Relaxed structures from a DFT study of Si in place of Al at the 180° domain wall on (10-10) in wurtzite AlN

They can include metastable forms and reference structures, such as a clean host or a free molecule. Learned potentials proposed many of the starting structures, and made any amorphous part.

The defect with the wall at one place (Al107N108Si, charge +1), relaxed in r2SCAN+rVV10:
216
Lattice="9.6921 0 0 0 9.6836 0 0.0002 1.6141 25.2301" pbc="T T T"
N 2.703 2.332 0.971
Al 4.638 2.332 0.977
N 7.55 2.332 0.971
Al 9.485 2.332 0.977
N 2.703 5.559 0.971
Al 4.638 5.559 0.977
N 7.55 5.559 0.971
Al 9.485 5.559 0.977
N 2.703 8.788 0.97
Al 4.638 8.788 0.976
N 7.549 8.787 0.97
Al 9.485 8.788 0.977
N 0.295 0.718 1.895
Al 2.197 0.718 1.878
N 5.141 0.718 1.893
Al 7.043 0.718 1.878
N 0.295 3.946 1.896
Al 2.197 3.946 1.879
N 5.141 3.946 1.894
Al 7.044 3.946 1.879
N 0.295 7.174 1.894
Al 2.197 7.174 1.878
N 5.141 7.174 1.893
Al 7.043 7.173 1.878
N 2.715 0.718 3.755
Al 4.619 0.718 3.754
N 7.561 0.718 3.755
Al 9.465 0.717 3.755
N 2.714 3.946 3.757
Al 4.619 3.946 3.755
N 7.562 3.946 3.756
Al 9.466 3.946 3.757
N 2.715 7.174 3.755
Al 4.619 7.174 3.753
N 7.561 7.174 3.755
Al 9.466 7.174 3.755
N 0.293 2.329 4.694
Al 2.2 2.33 4.679
N 5.138 2.331 4.69
Al 7.045 2.331 4.678
N 0.293 5.562 4.694
Al 2.2 5.561 4.679
N 5.138 5.56 4.69
Al 7.046 5.56 4.678
N 0.292 8.787 4.694
Al 2.2 8.787 4.678
N 5.138 8.787 4.689
Al 7.045 8.787 4.677
Al 4.621 2.331 6.545
Al 9.469 2.33 6.549
Al 4.621 5.56 6.545
Al 9.469 5.561 6.549
Al 4.622 8.787 6.544
Al 9.466 8.787 6.548
N 2.714 2.329 6.556
N 7.564 2.33 6.555
N 2.714 5.562 6.556
N 7.564 5.561 6.555
N 2.716 8.787 6.553
N 7.561 8.787 6.554
N 0.294 0.708 7.505
Al 2.202 0.714 7.476
N 5.138 0.717 7.489
Al 7.044 0.718 7.471
N 0.293 3.946 7.486
Al 2.2 3.946 7.474
N 5.138 3.946 7.483
Al 7.044 3.946 7.473
N 0.294 7.183 7.505
Al 2.201 7.178 7.476
N 5.138 7.174 7.489
Al 7.044 7.173 7.471
Al 4.623 0.717 9.342
N 2.717 3.946 9.349
Al 4.623 3.946 9.338
N 7.562 3.945 9.349
Al 9.468 3.946 9.334
Al 4.622 7.174 9.342
N 2.708 0.706 9.357
N 7.57 0.716 9.351
Al 9.466 0.739 9.351
N 2.708 7.185 9.357
N 7.57 7.175 9.351
Al 9.466 7.153 9.351
Al 7.049 8.787 10.244
N 0.299 2.334 10.275
Al 2.204 2.333 10.267
N 5.135 2.33 10.277
Al 7.037 2.334 10.267
N 0.299 5.556 10.275
Al 2.204 5.558 10.267
N 5.135 5.561 10.277
Al 7.038 5.557 10.266
Al 2.216 8.787 10.291
N 5.157 8.787 10.286
N 0.273 8.787 10.404
N 2.71 2.321 12.142
Al 4.621 2.33 12.141
N 7.577 2.329 12.135
Al 9.47 2.335 12.118
N 2.71 5.571 12.142
Al 4.621 5.561 12.141
N 7.577 5.562 12.135
Al 9.47 5.556 12.119
N 2.747 8.787 12.137
Al 4.631 8.788 12.141
N 7.665 8.787 12.136
Si 9.443 8.787 12.138
N 0.286 3.946 13.045
N 5.126 3.946 13.046
Al 2.238 7.192 13.041
N 5.15 7.181 13.043
N 0.264 7.283 12.984
N 0.264 10.291 12.984
Al 2.237 10.383 13.041
N 5.15 10.394 13.043
Al 2.225 3.946 13.053
Al 7.063 3.946 13.051
Al 7.071 7.155 13.059
Al 7.071 10.42 13.059
Al 0.381 3.946 14.988
N 2.313 3.946 14.977
Al 5.22 3.946 14.989
N 7.157 3.946 14.976
Al 0.369 7.193 14.998
N 2.292 7.174 14.958
Al 5.234 7.176 14.991
N 7.171 7.176 14.975
Al 0.369 10.382 14.999
N 2.292 10.401 14.958
Al 5.234 10.399 14.991
N 7.171 10.399 14.975
Al 2.816 2.331 15.89
N 4.719 2.326 15.889
Al 7.664 2.335 15.895
N 9.567 2.324 15.877
Al 2.816 5.56 15.89
N 4.719 5.566 15.889
Al 7.664 5.556 15.896
N 9.567 5.567 15.877
Al 2.814 8.788 15.889
N 4.717 8.788 15.889
Al 7.661 8.788 15.905
N 9.562 8.787 15.901
N 2.3 2.33 17.749
N 2.3 5.562 17.749
N 2.301 8.788 17.749
Al 0.396 2.329 17.766
Al 5.242 2.331 17.769
N 7.148 2.331 17.753
Al 0.396 5.562 17.766
Al 5.242 5.561 17.769
N 7.148 5.56 17.753
Al 0.398 8.788 17.779
Al 5.239 8.788 17.773
N 7.143 8.788 17.756
Al 2.816 3.946 18.69
N 4.723 3.946 18.685
Al 7.662 3.946 18.693
N 9.57 3.946 18.68
Al 2.817 7.173 18.693
N 4.723 7.173 18.688
Al 7.661 7.173 18.696
N 9.569 7.173 18.688
Al 2.817 10.402 18.693
N 4.723 10.402 18.688
Al 7.661 10.402 18.696
N 9.569 10.402 18.688
N 2.3 3.946 20.549
Al 0.394 3.946 20.56
Al 5.239 3.946 20.561
N 7.147 3.946 20.551
Al 0.394 7.173 20.564
N 2.3 7.174 20.551
Al 5.24 7.174 20.563
N 7.147 7.174 20.553
Al 0.394 10.402 20.563
N 2.3 10.401 20.551
Al 5.24 10.402 20.563
N 7.147 10.402 20.553
Al 2.819 2.332 21.485
N 4.724 2.333 21.487
Al 7.665 2.332 21.486
N 9.57 2.333 21.486
Al 2.819 5.559 21.485
N 4.724 5.559 21.487
Al 7.665 5.559 21.486
N 9.57 5.559 21.486
Al 2.819 8.788 21.486
N 4.724 8.788 21.487
Al 7.665 8.788 21.487
N 9.57 8.788 21.487
N 2.298 2.332 23.347
N 7.144 2.332 23.348
N 2.298 5.56 23.347
N 7.144 5.56 23.348
N 2.298 8.788 23.348
N 7.144 8.788 23.349
Al 0.396 2.333 23.362
Al 5.242 2.332 23.362
Al 0.396 5.559 23.362
Al 5.242 5.56 23.362
Al 0.396 8.788 23.362
Al 5.242 8.788 23.362
Al 2.801 3.946 24.263
N 4.736 3.946 24.271
Al 7.647 3.946 24.264
N 9.582 3.946 24.272
Al 2.801 7.173 24.263
N 4.736 7.173 24.271
Al 7.647 7.174 24.264
N 9.582 7.173 24.272
Al 2.801 10.402 24.263
N 4.736 10.402 24.271
Al 7.647 10.402 24.264
N 9.582 10.402 24.271

The defect with the wall at one place (Al107N108Si, charge +1), relaxed in r2SCAN+rVV10:
216
Lattice="9.6921 0 0 0 9.6836 0 0.0002 1.6141 25.2301" pbc="T T T"
N 2.703 2.332 0.971
Al 4.638 2.332 0.977
N 7.549 2.332 0.971
Al 9.484 2.332 0.977
N 2.703 5.559 0.971
Al 4.638 5.559 0.977
N 7.55 5.559 0.971
Al 9.485 5.559 0.977
N 2.703 8.788 0.97
Al 4.638 8.788 0.976
N 7.549 8.788 0.97
Al 9.484 8.788 0.977
N 0.295 0.718 1.895
Al 2.197 0.718 1.878
N 5.141 0.718 1.893
Al 7.043 0.718 1.878
N 0.295 3.946 1.896
Al 2.197 3.946 1.879
N 5.141 3.946 1.894
Al 7.043 3.946 1.879
N 0.295 7.174 1.894
Al 2.197 7.174 1.878
N 5.141 7.174 1.893
Al 7.043 7.173 1.878
N 2.714 0.718 3.755
Al 4.619 0.718 3.753
N 7.561 0.718 3.754
Al 9.465 0.717 3.755
N 2.714 3.946 3.757
Al 4.619 3.946 3.755
N 7.561 3.946 3.756
Al 9.465 3.946 3.757
N 2.714 7.174 3.754
Al 4.619 7.174 3.753
N 7.561 7.174 3.754
Al 9.465 7.174 3.755
N 0.292 2.329 4.694
Al 2.199 2.33 4.679
N 5.137 2.331 4.69
Al 7.045 2.331 4.678
N 0.292 5.562 4.694
Al 2.199 5.561 4.679
N 5.137 5.56 4.69
Al 7.045 5.56 4.678
N 0.291 8.787 4.694
Al 2.199 8.787 4.678
N 5.138 8.787 4.689
Al 7.044 8.787 4.677
Al 4.62 2.331 6.545
Al 9.468 2.33 6.548
Al 4.62 5.56 6.545
Al 9.468 5.561 6.548
Al 4.621 8.787 6.544
Al 9.465 8.787 6.548
N 2.712 2.329 6.556
N 7.562 2.33 6.555
N 2.712 5.563 6.556
N 7.562 5.561 6.554
N 2.715 8.787 6.553
N 7.56 8.787 6.554
N 0.293 0.708 7.505
Al 2.2 0.714 7.477
N 5.136 0.717 7.489
Al 7.042 0.718 7.471
N 0.292 3.946 7.485
Al 2.199 3.946 7.474
N 5.137 3.946 7.483
Al 7.043 3.946 7.473
N 0.293 7.183 7.505
Al 2.2 7.177 7.477
N 5.136 7.174 7.489
Al 7.042 7.173 7.472
Al 4.62 0.717 9.341
Al 9.463 0.739 9.35
N 2.715 3.946 9.349
Al 4.621 3.946 9.336
N 7.56 3.945 9.349
Al 9.465 3.946 9.332
Al 4.62 7.175 9.341
N 2.706 0.706 9.357
N 7.568 0.716 9.351
N 2.706 7.185 9.357
N 7.568 7.175 9.351
Al 9.464 7.153 9.35
Al 7.05 8.787 10.248
N 0.296 2.334 10.274
Al 2.203 2.333 10.27
N 5.133 2.33 10.277
Al 7.037 2.334 10.27
N 0.296 5.556 10.274
Al 2.203 5.558 10.27
N 5.133 5.562 10.277
Al 7.037 5.557 10.27
Al 2.216 8.788 10.294
N 5.157 8.787 10.286
N 0.271 8.787 10.405
N 2.703 2.321 12.143
Al 4.62 2.33 12.136
N 7.57 2.33 12.137
Al 9.467 2.336 12.113
N 2.703 5.57 12.143
Al 4.62 5.561 12.136
N 7.57 5.562 12.137
Al 9.467 5.555 12.113
N 2.742 8.787 12.137
Al 4.63 8.788 12.137
N 7.662 8.787 12.138
Si 9.442 8.787 12.136
N 0.272 7.284 13
N 0.272 10.291 13
N 0.293 3.946 13.058
Al 2.201 3.946 13.069
N 5.136 3.946 13.061
Al 7.04 3.946 13.067
Al 2.216 7.193 13.054
N 5.156 7.182 13.06
Al 7.049 7.153 13.077
Al 2.215 10.382 13.054
N 5.157 10.393 13.06
Al 7.049 10.422 13.077
N 2.72 3.946 14.923
Al 4.621 3.946 14.94
N 7.564 3.946 14.923
Al 9.463 3.946 14.934
N 2.711 7.176 14.909
Al 4.62 7.175 14.938
N 7.571 7.177 14.922
N 2.711 10.399 14.909
Al 4.62 10.4 14.938
N 7.571 10.398 14.922
Al 9.463 7.193 14.954
Al 9.463 10.382 14.954
N 0.285 2.322 15.818
Al 2.221 2.332 15.839
N 5.126 2.328 15.839
Al 7.06 2.333 15.846
N 0.285 5.569 15.818
Al 2.22 5.559 15.838
N 5.126 5.564 15.839
Al 7.06 5.558 15.846
N 0.287 8.788 15.846
Al 2.223 8.788 15.847
N 5.12 8.788 15.842
Al 7.052 8.787 15.849
Al 0.378 2.329 17.781
N 2.311 2.33 17.763
Al 5.224 2.332 17.788
N 7.16 2.331 17.768
Al 0.378 5.563 17.781
N 2.311 5.561 17.763
Al 5.224 5.561 17.788
N 7.16 5.56 17.768
Al 0.383 8.788 17.795
N 2.317 8.788 17.769
Al 5.221 8.788 17.792
N 7.157 8.788 17.769
Al 2.818 3.946 18.684
N 4.72 3.946 18.689
Al 7.666 3.946 18.687
N 9.569 3.946 18.681
Al 2.82 7.172 18.689
N 4.721 7.173 18.693
Al 7.665 7.174 18.689
N 9.567 7.174 18.689
Al 2.82 10.403 18.689
N 4.721 10.403 18.693
Al 7.665 10.401 18.689
N 9.567 10.402 18.689
N 2.302 3.946 20.548
N 7.149 3.946 20.55
Al 0.397 3.946 20.563
Al 5.243 3.946 20.566
Al 0.397 7.173 20.567
N 2.302 7.173 20.551
Al 5.243 7.173 20.568
N 7.149 7.174 20.552
Al 0.397 10.402 20.567
N 2.302 10.402 20.551
Al 5.243 10.402 20.568
N 7.148 10.402 20.552
Al 2.82 2.333 21.484
N 4.725 2.333 21.488
Al 7.666 2.333 21.484
N 9.571 2.333 21.486
Al 2.82 5.559 21.484
N 4.725 5.559 21.488
Al 7.666 5.559 21.484
N 9.571 5.559 21.486
Al 2.82 8.788 21.485
N 4.725 8.788 21.488
Al 7.666 8.788 21.485
N 9.571 8.788 21.487
N 2.299 2.332 23.347
N 7.145 2.332 23.348
N 2.299 5.56 23.347
N 7.145 5.56 23.348
N 2.299 8.788 23.348
N 7.145 8.788 23.348
Al 0.397 2.333 23.362
Al 5.243 2.332 23.363
Al 0.397 5.559 23.363
Al 5.243 5.559 23.363
Al 0.397 8.788 23.363
Al 5.243 8.788 23.363
Al 2.801 3.946 24.263
N 4.737 3.946 24.272
Al 7.647 3.946 24.264
N 9.583 3.946 24.272
Al 2.801 7.173 24.263
N 4.736 7.173 24.272
Al 7.647 7.174 24.264
N 9.583 7.173 24.272
Al 2.801 10.402 24.263
N 4.737 10.402 24.271
Al 7.647 10.402 24.263
N 9.583 10.402 24.271
